Relaxed structures from a DFT study of N on C's site next to O on C's site in C (Fd-3m)

They can include metastable forms, forms that only their symmetry keeps from distorting, and reference structures, such as a clean host or a free molecule. Many lattices were held, and may come from another functional. Learned potentials proposed many of the starting structures, and made any amorphous part.

A supercell with the defect (214 C, 1 N and 1 O atoms, charge +1), relaxed in r2SCAN:
216
Lattice="0 0 10.6793 0 -10.6793 0 10.6793 0 0" pbc="T T T"
C 0.444 -10.236 0.442
C 4.004 -10.228 0.445
C 7.562 -10.237 0.442
C 2.219 -8.452 0.439
C 9.328 -8.471 0.436
C 5.778 -8.448 0.442
C 0.419 -6.701 0.383
C 3.989 -6.651 0.438
C 7.562 -6.676 0.442
C 5.792 -4.89 0.449
C 9.346 -4.9 0.439
C 0.469 -3.131 0.438
C 7.571 -3.115 0.445
C 2.229 -1.328 0.449
C 5.796 -1.324 0.448
C 9.351 -1.342 0.442
C 4.042 -3.077 0.458
O 2.425 -4.695 0.645
C 3.113 -9.339 1.333
C 6.672 -9.34 1.335
C 10.231 -9.346 1.328
C 4.888 -7.555 1.339
C 8.453 -7.567 1.328
C 1.334 -7.55 1.305
C 6.678 -5.784 1.336
C 10.248 -5.786 1.305
C 4.917 -3.993 1.346
C 8.46 -4.007 1.333
C 3.126 -2.202 1.346
C 6.684 -2.22 1.338
C 10.243 -2.231 1.339
C 1.336 -0.441 1.336
C 4.899 -0.435 1.338
C 8.458 -0.447 1.335
C 3.18 -5.769 1.399
C 1.35 -3.94 1.4
C 2.226 -10.228 2.224
C 5.787 -10.228 2.226
C 9.346 -10.234 2.223
C 7.565 -8.453 2.223
C 0.443 -8.445 2.211
C 4.003 -8.448 2.222
C 2.219 -6.65 2.209
C 5.788 -6.67 2.228
C 9.353 -6.676 2.211
C 0.469 -4.901 2.209
C 7.571 -4.894 2.224
C 5.798 -3.107 2.233
C 9.35 -3.117 2.223
C 0.45 -1.331 2.228
C 4.013 -1.322 2.233
C 7.571 -1.333 2.226
C 4.042 -4.882 2.262
C 2.237 -3.077 2.262
C 1.335 -9.337 3.107
C 4.895 -9.339 3.115
C 8.454 -9.344 3.111
C 3.119 -7.555 3.108
C 6.676 -7.564 3.114
C 10.236 -7.563 3.106
C 1.341 -5.778 3.114
C 4.915 -5.78 3.135
C 8.461 -5.784 3.107
C 3.126 -3.993 3.137
C 6.684 -4.002 3.12
C 10.243 -4 3.108
C 1.339 -2.204 3.135
C 4.901 -2.218 3.121
C 8.459 -2.224 3.115
C 3.117 -0.435 3.12
C 6.677 -0.442 3.116
C 10.235 -0.443 3.114
C 0.445 -10.232 4.001
C 4.006 -10.228 4.006
C 7.566 -10.233 4.004
C 5.785 -8.452 4.004
C 9.344 -8.455 3.998
C 2.223 -8.448 3.998
C 0.446 -6.674 3.998
C 4.008 -6.67 4.008
C 7.567 -6.675 4
C 2.229 -4.89 4.012
C 5.796 -4.891 4.015
C 9.351 -4.897 3.998
C 0.45 -3.112 4.008
C 4.013 -3.107 4.018
C 7.571 -3.113 4.006
C 2.229 -1.324 4.015
C 5.789 -1.331 4.009
C 9.347 -1.335 4.005
C 3.114 -9.34 4.892
C 6.674 -9.344 4.894
C 10.232 -9.346 4.888
C 1.333 -7.564 4.889
C 4.893 -7.564 4.896
C 8.452 -7.566 4.888
C 3.116 -5.784 4.898
C 6.677 -5.783 4.897
C 10.235 -5.786 4.889
C 1.336 -4.003 4.899
C 4.899 -4.002 4.904
C 8.458 -4.005 4.893
C 3.117 -2.22 4.904
C 6.677 -2.223 4.898
C 10.235 -2.226 4.896
C 1.336 -0.442 4.897
C 4.896 -0.442 4.898
C 8.455 -0.446 4.894
C 2.223 -10.236 5.782
C 5.784 -10.233 5.785
C 9.343 -10.237 5.781
C 0.441 -8.46 5.775
C 4.003 -8.453 5.784
C 7.562 -8.456 5.781
C 2.223 -6.676 5.782
C 5.781 -6.675 5.787
C 9.339 -6.678 5.775
C 0.444 -4.897 5.782
C 4.004 -4.894 5.79
C 7.562 -4.897 5.782
C 2.226 -3.115 5.79
C 5.787 -3.113 5.79
C 9.346 -3.117 5.784
C 0.445 -1.339 5.787
C 4.006 -1.333 5.79
C 7.566 -1.335 5.785
C 1.331 -9.354 6.664
C 4.891 -9.344 6.674
C 8.45 -9.348 6.67
C 3.108 -7.568 6.673
C 6.668 -7.566 6.672
C 10.226 -7.572 6.661
C 1.329 -5.79 6.669
C 4.887 -5.784 6.681
C 8.444 -5.788 6.664
C 3.113 -4.007 6.68
C 6.672 -4.005 6.678
C 10.231 -4.011 6.673
C 1.335 -2.232 6.682
C 4.895 -2.224 6.68
C 8.454 -2.228 6.675
C 10.232 -0.451 6.673
C 3.114 -0.447 6.678
C 6.673 -0.446 6.675
C 2.217 -8.471 7.548
C 0.432 -6.688 7.545
C 9.328 -4.903 7.548
C 0.441 -10.243 7.559
C 4.003 -10.234 7.565
C 7.562 -10.237 7.563
C 5.778 -8.455 7.564
C 9.337 -8.462 7.557
C 3.992 -6.676 7.573
C 7.556 -6.678 7.559
C 2.219 -4.9 7.566
C 5.778 -4.897 7.571
C 0.443 -3.128 7.573
C 4.003 -3.117 7.57
C 7.565 -3.117 7.566
C 2.223 -1.342 7.571
C 5.785 -1.335 7.567
C 9.344 -1.341 7.564
C 10.226 -9.357 8.446
C 1.322 -7.598 8.421
C 8.441 -7.572 8.446
C 10.2 -5.797 8.42
C 3.108 -9.346 8.451
C 6.668 -9.346 8.452
C 4.886 -7.563 8.456
C 3.085 -5.785 8.469
C 6.669 -5.786 8.455
C 1.334 -4.034 8.469
C 4.888 -4 8.463
C 8.453 -4.011 8.451
C 3.119 -2.231 8.463
C 6.676 -2.226 8.455
C 10.236 -2.234 8.456
C 1.333 -0.45 8.455
C 8.452 -0.451 8.453
C 4.893 -0.443 8.455
C 2.223 -10.236 9.343
C 5.781 -10.232 9.344
C 9.339 -10.243 9.34
C 0.432 -8.474 9.331
C 7.556 -8.46 9.34
C 3.992 -8.445 9.342
C 2.163 -6.701 9.318
C 5.779 -6.674 9.345
C 9.325 -6.688 9.331
C 0.418 -4.957 9.318
C 7.562 -4.897 9.343
C 5.788 -3.112 9.349
C 9.353 -3.128 9.342
C 0.446 -1.341 9.345
C 4.008 -1.331 9.349
C 7.567 -1.339 9.344
C 3.989 -4.901 9.368
C 2.218 -3.131 9.368
N 1.174 -5.944 10.074
C 8.444 -9.354 10.23
C 1.329 -9.349 10.228
C 4.887 -9.337 10.234
C 3.085 -7.55 10.233
C 6.669 -7.564 10.233
C 10.2 -7.598 10.221
C 4.894 -5.779 10.24
C 8.449 -5.79 10.228
C 6.678 -4.003 10.235
C 10.248 -4.034 10.233
C 1.341 -2.225 10.24
C 4.915 -2.204 10.238
C 8.461 -2.232 10.234
C 10.235 -0.45 10.233
C 3.116 -0.441 10.235
C 6.677 -0.442 10.235
C 3.18 -3.94 10.25
